Relaxed structures: amorphous Si53Ge21Al16Ca10 oxide

A learned potential made each cell by melting and quenching, and DFT then relaxed it at 0 K.

A cell of the glass, with its volume free (Al6Ca4Ge7O65Si19), relaxed in r2SCAN+rVV10:
101
Lattice="11.2224 0 0 0 11.2224 0 0 0 11.2224" pbc="T T T"
O 8.608 3.071 0.017
O 5.907 4.423 0.036
Al 0.249 11.167 0.149
O 10.985 4.796 0.204
O 4.833 10.616 0.156
O 3.749 8.19 0.373
Ge 5.315 2.791 0.531
O 10.982 1.697 0.552
O 10.059 10.278 0.693
O 7.252 7.091 0.807
O 1.246 9.41 0.779
O 7.671 9.735 1.048
Si 4.368 9.469 1.198
Ge 6.64 5.518 1.271
O 1.204 0.406 1.715
Si 7.089 8.421 1.8
Si 0.241 1.894 2.146
O 5.553 8.858 2.091
O 5.118 2.749 2.24
O 10.323 3.392 2.171
O 7.828 4.612 2.159
O 5.251 6.112 2.155
O 3.26 9.987 2.248
O 1.576 2.877 2.258
Ca 0.469 5.333 2.312
Si 1.662 10.134 2.276
Si 8.914 3.727 2.968
O 3.057 4.955 2.962
Ca 9.862 9.336 3.13
O 7.819 8.16 3.203
O 11.099 7.097 3.402
O 10.775 1.221 3.476
O 8.397 2.287 3.479
Si 2.35 3.557 3.519
Si 4.476 5.623 3.473
O 0.792 9.688 3.478
O 4.681 0.495 3.666
Si 4.902 2.1 3.73
O 3.424 2.64 4.236
O 9.398 4.673 4.21
O 5.442 4.66 4.259
Si 9.399 1.333 4.371
O 1.139 4.111 4.401
O 8.745 11.065 4.496
O 4.286 6.859 4.562
O 5.987 2.368 4.849
Si 0.128 7.333 4.948
Ca 6.513 7.808 4.988
O 3.392 9.874 5.034
Si 4.654 10.868 5.049
O 6.057 10.06 5.125
O 1.586 7.76 5.459
O 10.256 8.442 5.469
Al 5.891 3.92 5.782
Al 7.563 10.72 5.76
O 9.566 1.936 5.851
Ge 9.198 5.079 5.905
O 11.049 5.922 5.855
Al 1.265 4.751 6.011
O 8.405 6.675 6.063
O 7.645 4.043 6.239
O 2.831 5.389 6.246
Si 4.054 6.384 6.192
Ge 2.588 8.934 6.245
O 4.578 0.552 6.406
O 7.984 9.181 6.493
Si 9.138 8.08 6.594
O 5.434 5.66 6.675
O 7.217 0.961 6.768
O 3.843 7.848 6.916
Al 8.394 2.532 7.003
O 0.982 3.573 7.215
Si 5.655 1.377 7.303
O 5.452 2.988 7.296
O 1.713 10.027 7.289
O 9.692 4.169 7.388
O 9.791 7.863 8.027
Si 11.104 3.962 8.283
Ca 6.657 4.799 8.598
O 7.813 2.656 8.68
O 5.621 0.775 8.824
O 0.327 5.422 8.931
Si 1.816 10.25 8.907
O 7.962 6.365 9.245
O 3.144 11.099 9.249
O 10.733 2.934 9.425
O 1.977 8.677 9.389
Si 9.028 7.512 9.453
O 0.605 10.946 9.692
O 8.513 8.948 9.982
Ge 4.467 0.571 10.126
O 8.509 0.255 10.192
Ge 7.887 1.872 10.239
Si 0.141 5.994 10.425
O 10.263 7.161 10.478
O 3.944 2.14 10.843
Ge 2.112 8.199 11.036
Al 10.318 3.204 11.105
Si 8.69 10.119 11.064
O 6.42 1.573 11.183
O 1.471 6.585 11.211

A cell of the glass, with its volume free (Al6Ca3Ge8O66Si19), relaxed in r2SCAN+rVV10:
102
Lattice="11.4917 0 0 0 11.4917 0 0 0 11.4917" pbc="T T T"
O 7.817 11.142 0.107
Si 3.512 1.876 0.202
O 1.855 1.807 0.273
O 7.677 8.201 0.266
O 9.95 4.295 0.473
Al 6.755 6.653 0.702
Si 1.42 8.713 0.658
O 5.395 9.775 0.676
O 1.379 4.474 0.825
Si 8.427 3.992 0.903
Ge 7.138 9.763 0.916
Si 4.061 10.581 0.91
Ge 2.411 5.807 1.103
O 2.709 9.699 1.235
O 7.66 5.335 1.26
O 1.508 7.284 1.368
Al 11.303 4.208 1.545
O 0.102 9.32 1.453
O 4.21 2.14 1.666
O 5.734 7.378 1.893
Ca 0.489 0.475 2.082
O 11.078 2.527 2.2
O 8.441 3.024 2.244
O 3.512 5.572 2.446
O 7.652 9.998 2.547
O 4.042 11.203 2.499
O 9.531 0.582 2.713
Si 9.639 2.23 2.93
Si 4.634 1.268 2.967
O 11.228 5.1 3.025
Ge 4.523 6.909 3.005
Si 11.478 9.079 3.107
O 6.175 1.12 3.404
Al 2.921 9.808 3.357
Si 8.83 10.732 3.385
O 3.524 8.248 3.47
O 1.212 10.072 3.504
O 10.073 9.726 3.565
O 0.183 7.636 3.737
O 1.286 1.189 4.205
Si 11.055 6.185 4.198
O 3.807 1.693 4.267
O 9.465 6.525 4.445
O 9.762 2.603 4.489
O 5.305 6.373 4.475
O 8.154 11.155 4.788
O 3.253 10.719 4.937
Si 2.615 0.835 4.991
Ge 6.854 0.812 5.057
Ca 0.387 3.226 5.229
O 5.562 8.988 5.189
O 0.311 5.55 5.486
Si 5.672 7.4 5.659
O 7.416 2.12 5.956
Al 8.883 3.012 5.977
Ge 8.646 6.277 5.966
Ge 4.685 10.237 6.008
O 5.603 0.183 6.106
O 8.373 4.622 6.237
O 7.167 7.18 6.168
O 2.6 1.096 6.557
O 4.534 7.227 6.814
O 10.319 2.745 7.027
O 1.602 3.463 7.206
O 9.688 6.988 7.172
Ca 1.298 5.71 7.47
O 4.118 9.747 7.562
Si 2.507 2.244 7.699
O 2.227 7.935 7.895
Si 3.821 8.175 7.921
O 4.011 2.745 8.018
O 10.576 4.894 8.542
Si 10.239 3.302 8.553
O 0.171 10.08 8.609
Si 10.089 6.459 8.652
O 0.041 7.116 8.941
O 2.05 1.387 9.02
O 8.705 3.096 8.951
Al 0.97 8.577 8.98
O 4.079 5.143 9.099
Si 4.596 3.605 9.236
O 6.183 3.602 9.199
O 9.517 0.137 9.256
O 7.5 9.602 9.325
O 4.406 7.796 9.367
O 6.946 1.16 9.49
O 11.223 2.683 9.7
O 8.931 6.834 9.685
Si 7.391 2.712 9.77
Si 10.688 10.602 9.773
Ge 7.889 11.224 9.812
Si 4.479 6.367 10.14
Al 8.55 8.439 10.177
Ge 0.873 1.524 10.267
O 9.986 9.372 10.533
O 1.541 8.839 10.598
O 4.045 2.953 10.65
O 5.91 6.177 10.772
O 0.084 0.068 10.857
O 3.269 6.339 11.192
O 7.633 3.046 11.32
O 3.901 0.306 11.371

A cell of the glass, with its volume free (Al6Ca4Ge7O65Si19), relaxed in r2SCAN+rVV10:
101
Lattice="11.5128 0 0 0 11.5128 0 0 0 11.5128" pbc="T T T"
Ge 9.476 11.06 0.121
O 10.731 8.839 0.156
O 8.044 3.622 0.639
O 8.219 10.054 0.811
Si 6.871 4.76 0.966
O 10.926 11.144 1.096
Si 8.286 2.116 1.197
O 1.66 9.578 1.2
Si 0.023 9.63 1.335
Si 2.476 8.173 1.395
O 7.48 6.101 1.582
O 6.84 1.595 1.776
O 1.385 7.115 1.932
O 10.242 6.503 2.109
O 3.918 8.379 2.075
O 5.879 4.179 2.19
O 9.402 2.086 2.371
O 6.098 9.898 2.373
Si 7.73 9.946 2.367
Al 8.642 6.796 2.607
Si 11.496 7.246 2.743
O 11.19 8.88 2.742
Ge 5.977 2.558 2.962
O 8.221 8.51 3.021
Si 5.039 8.883 3.104
O 4.333 2.058 3.205
O 8.341 11.147 3.26
O 11.117 0.05 3.61
Ge 9.576 0.836 3.594
O 5.935 7.651 3.692
O 3.017 6.198 3.851
O 2.407 0.488 4.106
Ca 5.029 5.649 4.134
O 0.2 6.737 4.256
O 4.271 9.58 4.346
O 6.845 2.734 4.432
O 8.362 6.384 4.369
Si 3.688 1.357 4.537
O 10.126 4.424 4.818
Ge 0.814 0.387 4.873
Ge 7.393 8.058 4.852
Ge 1.758 6.231 4.979
O 9.329 1.644 5.141
O 0.526 2.168 5.066
O 4.879 0.44 5.187
O 6.69 9.84 5.197
Si 5.136 10.386 5.452
O 3.325 2.478 5.632
Ge 10.528 2.888 5.551
Si 9.098 5.449 5.59
O 8.846 8.995 5.59
O 1.705 4.602 5.8
O 5.438 4.423 5.989
Al 6.811 3.344 6.057
O 0.688 10.718 6.066
O 6.604 7.228 6.185
O 1.513 7.405 6.304
Ca 11.156 8.742 6.26
O 8.082 4.493 6.421
Si 8.139 10.183 6.502
O 7.42 0.167 6.553
Si 2.461 3.412 6.627
O 3.774 6.337 6.624
O 9.792 6.491 6.586
O 4.788 10.02 6.989
Si 4.653 5.135 7.206
O 10.476 3.085 7.299
O 9.589 10.666 7.288
O 6.651 2.445 7.599
O 1.528 2.474 7.565
Al 2.258 6.462 7.571
O 3.526 4.059 7.721
O 7.312 9.376 7.706
Si 7.086 0.937 7.946
Al 6.57 7.354 7.916
O 0.881 5.526 8.13
Si 5.822 9.897 8.237
Si 0.109 2.512 8.317
O 5.651 5.735 8.347
Al 9.572 6.773 8.305
O 10.403 8.256 8.526
Si 9.808 0.106 8.574
O 11.147 0.99 8.677
O 8.482 1.008 8.802
O 7.92 6.78 8.806
O 6.068 11.43 8.786
O 5.52 8.5 9.01
O 2.948 6.828 9.138
Ca 7.636 4.598 9.247
O 10.039 5.425 9.351
Si 0.113 5.096 9.464
O 0.189 3.457 9.639
O 1.175 8.636 9.862
O 9.967 10.602 9.933
Al 10.993 8.961 9.954
Si 1.859 7.25 10.256
Ca 4.88 6.733 10.358
O 0.835 6.021 10.633
O 6.177 5.046 11.069
O 8.784 1.145 11.501
O 2.933 7.504 11.49

A cell of the glass, with its volume free (Al6Ca3Ge8O66Si19), relaxed in r2SCAN+rVV10:
102
Lattice="11.4045 0 0 0 11.4045 0 0 0 11.4045" pbc="T T T"
Ge 2.399 3.08 0.084
O 7.883 5.198 0.107
Al 5.234 7.348 0.124
Al 7.27 9.401 0.243
O 11.12 4.672 0.266
O 4.035 2.461 0.547
O 3.468 7.525 0.473
O 10.714 10.05 0.794
O 3.601 11.059 0.755
O 5.159 5.598 0.943
O 6.93 7.771 0.933
O 10.876 1.809 1.039
O 7.758 10.699 1.24
Ge 8.083 6.442 1.322
Ge 11.277 3.42 1.484
O 9.757 6.942 1.498
O 1.698 3.622 1.659
Ge 3.837 1.017 1.803
Ca 3.038 5.749 2.134
O 5.435 0.904 2.374
Ge 10.989 10.234 2.504
O 6.388 3.395 2.633
Si 8.179 11.081 2.736
O 7.419 5.909 2.828
O 10.348 3.749 2.904
Si 10.647 7.163 2.874
O 2.809 1.571 3.019
O 0.855 6.796 3.013
O 1.077 10.883 3.006
O 9.755 11.308 3.028
O 7.704 1.132 3.265
Si 6.316 1.905 3.292
O 10.58 8.727 3.274
Si 6.361 4.853 3.383
O 4.822 5.371 3.571
O 7.621 9.813 3.617
Al 1.536 0.833 3.968
O 9.87 6.29 3.983
O 0.524 2.215 4.41
Si 10.62 3.162 4.397
O 5.695 2.02 4.792
O 2.51 5.699 4.849
Al 1.423 7.111 4.774
O 6.862 4.611 4.931
O 9.271 2.668 5.129
O 1.92 8.75 5.113
Al 4.225 5.632 5.22
Si 7.728 9.547 5.2
O 11.131 4.43 5.314
O 2.085 0.255 5.534
Si 10.369 5.897 5.472
O 8.599 8.272 5.705
O 4.599 7.175 5.81
O 6.227 9.319 5.759
O 8.487 10.837 5.798
Ge 6.072 3.359 5.876
Ca 1.899 3.668 5.928
O 0.144 6.863 5.931
Ge 1.438 10.115 6.034
O 4.495 4.123 6.19
O 11.13 10.481 6.301
O 9.052 5.847 6.402
Si 5.566 8.117 6.634
Si 8.938 2.553 6.736
Si 8.358 7.209 6.924
Si 9.692 10.991 6.869
O 7.318 2.756 6.967
O 9.6 1.158 7.23
O 6.769 7.182 7.218
O 9.774 3.638 7.587
O 0.976 2.795 7.725
O 2.185 10.023 7.673
O 4.716 8.909 7.768
O 9.322 10.196 8.204
O 9.117 7.588 8.286
Si 11.094 3.411 8.51
Si 3.372 9.296 8.521
Ca 2.108 0.966 8.654
O 0.122 4.919 9.072
Si 9.32 8.912 9.176
O 3.845 2.241 9.312
O 2.86 7.996 9.333
O 3.702 10.524 9.577
O 10.652 2.491 9.736
O 10.777 8.756 9.876
O 0.185 11.238 10.041
O 5.744 6.469 10.054
O 8.195 9.125 10.266
Si 4.954 2.187 10.417
O 6.045 3.371 10.461
Si 0.727 5.24 10.522
O 2.263 4.569 10.621
O 5.535 0.678 10.697
Al 11.303 1.363 10.821
O 1.654 1.693 10.844
Si 2.266 7.864 10.84
Si 0.112 9.828 10.82
O 1.085 6.763 10.884
Si 4.612 10.741 10.911
Ge 6.181 5.044 10.985
O 1.583 9.272 11.214
O 5.495 9.398 11.193

A cell of the glass, with its volume free (Al4Ca4Ge8O64Si19), relaxed in r2SCAN+rVV10:
99
Lattice="11.1536 0 0 0 11.1536 0 0 0 11.1536" pbc="T T T"
O 7.71 5.314 0.024
Si 7.412 6.895 0.15
Ge 5.252 3.372 0.408
O 8.927 7.554 0.45
O 2.651 8.245 0.531
O 1.878 0.544 0.556
Ca 0.438 7.256 0.635
Ge 2.702 10.061 0.595
O 9.436 3.519 0.736
O 3.843 2.404 0.905
O 0.943 2.831 1.02
O 4.39 10.427 1.024
O 8.051 10.466 0.961
O 10.751 9.494 1.101
O 6.308 7.273 1.193
Si 2.315 1.948 1.282
Ge 9.09 9.09 1.304
Ca 4.278 6.582 1.454
Si 10.778 3.555 1.682
O 5.819 4.035 1.935
O 6.246 1.261 1.962
O 0.143 5.062 2.056
Si 7.397 0.108 2.22
Ca 0.136 0.226 2.309
O 1.971 9.93 2.407
O 1.623 7.316 2.713
Ge 4.845 10.028 2.677
O 8.657 0.83 2.922
O 2.181 1.651 2.874
O 10.31 2.601 2.932
O 6.569 10.05 2.949
Ge 6.053 2.673 3
O 3.011 4.963 2.964
O 4.077 8.424 2.956
O 8.93 8.516 2.977
Al 1.383 5.646 3.206
Si 2.442 8.613 3.246
O 4.498 2.777 3.877
O 4.288 11.123 3.874
Si 9.009 2.278 3.978
O 7.421 2.817 3.989
Al 3.348 1.342 4.128
Si 4.011 4.447 4.163
O 5.345 5.248 4.317
Si 8.736 8.417 4.552
O 0.843 5.861 4.796
O 2.339 8.888 4.825
O 9.289 3.672 4.981
O 9.36 7.014 5.113
O 7.179 8.265 5.084
O 9.388 1.191 5.161
O 9.428 9.703 5.271
O 0.599 3.179 5.402
O 3.078 4.22 5.445
Ca 7.024 5.809 5.557
O 7.09 10.827 5.609
O 2.693 1.627 5.685
Si 8.695 11.064 5.823
Ge 10.881 6.494 5.888
O 4.829 9.344 5.898
Si 2.094 3.074 6.019
Si 10.39 3.64 6.148
Si 6.413 9.385 6.056
Si 3.27 8.847 6.176
O 3.401 7.288 6.597
O 0.42 7.798 6.823
O 10.385 5.123 6.862
O 5.898 6.528 7.209
O 2.562 9.834 7.218
O 8.909 0.066 7.395
O 10.061 2.622 7.375
O 1.901 3.444 7.553
O 6.917 9.157 7.579
Si 4.423 6.711 7.773
O 9.482 7.825 8.25
O 3.836 5.257 8.314
Si 11.051 8.266 8.279
O 0.039 9.98 8.449
Al 1.866 10.649 8.543
O 1.676 1.169 8.803
Ge 7.925 8.485 8.798
Ge 9.665 10.894 8.882
Si 10.009 2.723 8.976
Si 1.66 2.751 8.968
O 4.11 7.713 9.021
O 8.752 3.628 9.402
O 0.24 3.323 9.53
O 0.829 7.75 9.475
O 9.892 1.237 9.688
O 8.629 9.814 9.749
Si 3.371 4.946 9.818
O 7.053 7.409 9.788
O 2.783 3.425 9.914
Al 2.638 7.895 9.921
O 2.525 9.842 9.934
O 2.479 6.08 10.528
O 4.703 4.842 10.81
O 6.812 2.853 10.899
Si 8.161 3.823 10.895

A cell of the glass, with its volume free (Al6Ca4Ge7O65Si19), relaxed in r2SCAN+rVV10:
101
Lattice="11.2427 0 0 0 11.2427 0 0 0 11.2427" pbc="T T T"
Ca 2.009 1.719 0.111
O 7.928 6.866 0.306
Si 7.701 5.264 0.418
Si 2.815 9.581 0.45
O 5.8 1.546 0.572
Si 9.14 7.853 0.655
O 1.371 8.921 0.77
O 8.487 9.261 0.979
Si 4.752 2.627 1.117
Si 8.364 10.875 1.09
O 3.352 6.458 1.361
O 9.834 0.143 1.498
O 1.215 0.334 1.504
O 3.884 9.913 1.592
O 3.579 1.691 1.796
O 7.775 5.024 2.043
O 9.791 7.398 2.123
O 5.298 3.683 2.23
O 7.341 0.069 2.26
Si 11.198 0.029 2.402
O 1.139 6.798 2.783
Si 2.765 6.673 2.859
Ge 11.188 8.042 3.032
Ge 6.795 3.995 3.089
O 0.021 9.748 3.087
Ge 3.993 9.633 3.34
Si 3.739 1.307 3.391
O 7.61 2.488 3.368
Si 6.952 0.992 3.543
O 5.335 1.25 3.615
O 3.245 8.052 3.577
O 11.063 1.075 3.651
O 3.204 5.343 3.676
Ca 8.26 6.909 3.944
O 3.145 11.108 3.873
O 3.034 2.61 4.027
O 5.549 9.489 4.024
O 6.701 5.174 4.37
O 10.527 7.59 4.627
Si 3.062 4.069 4.679
O 7.402 0.245 4.871
Al 6.644 9.998 5.317
Ge 11.047 1.216 5.387
O 7.742 8.632 5.447
O 1.67 4.329 5.478
O 10.132 2.687 5.756
O 4.269 4.013 5.768
O 1.523 1.43 5.905
Al 7.026 5.107 6.123
Si 11.183 7.817 6.114
O 8.378 6.23 6.205
O 10.477 11.057 6.17
O 7.433 3.469 6.421
O 0.968 8.996 6.354
O 0.484 6.404 6.632
Si 1.519 5.213 6.815
O 5.894 10.092 6.888
O 3.921 0.65 6.977
Ge 8.912 2.839 7.032
O 5.655 5.874 6.988
Ge 8.251 7.842 6.959
Si 2.372 1.071 7.199
Si 4.407 4.832 7.174
O 9.987 8.339 7.151
O 3.004 5.713 7.278
Al 11.16 10.044 7.409
O 8.696 1.268 7.839
Si 4.888 10.879 7.813
O 1.673 10.994 7.948
O 0.829 4.355 7.996
O 11.196 1.789 8.234
O 2.406 2.24 8.348
O 4.7 3.937 8.447
O 9.342 3.898 8.425
O 7.377 7.927 8.4
O 3.861 9.642 8.361
Ca 5.269 7.664 8.62
Si 0.973 2.92 8.759
Si 9.928 0.914 8.883
O 10.367 10.62 8.891
Si 2.392 9.966 9.006
O 1.259 8.845 9.134
O 5.461 0.288 9.175
O 7.024 2.635 9.688
Al 8.682 3.128 9.882
Ca 10.881 5.249 9.921
O 4.148 6.029 10.04
Al 4.909 4.416 10.093
Ge 6.546 1.101 10.287
O 9.624 1.706 10.255
O 0.838 3.322 10.291
O 2.659 10.716 10.469
O 1.549 6.539 10.609
Al 0.703 8.106 10.618
O 10.287 7.653 10.77
O 3.525 8.35 10.786
O 7.727 11.204 10.867
O 8.962 4.482 10.99
O 6.334 4.869 10.978
Si 3.12 6.757 11.024
O 3.979 3.342 11.14
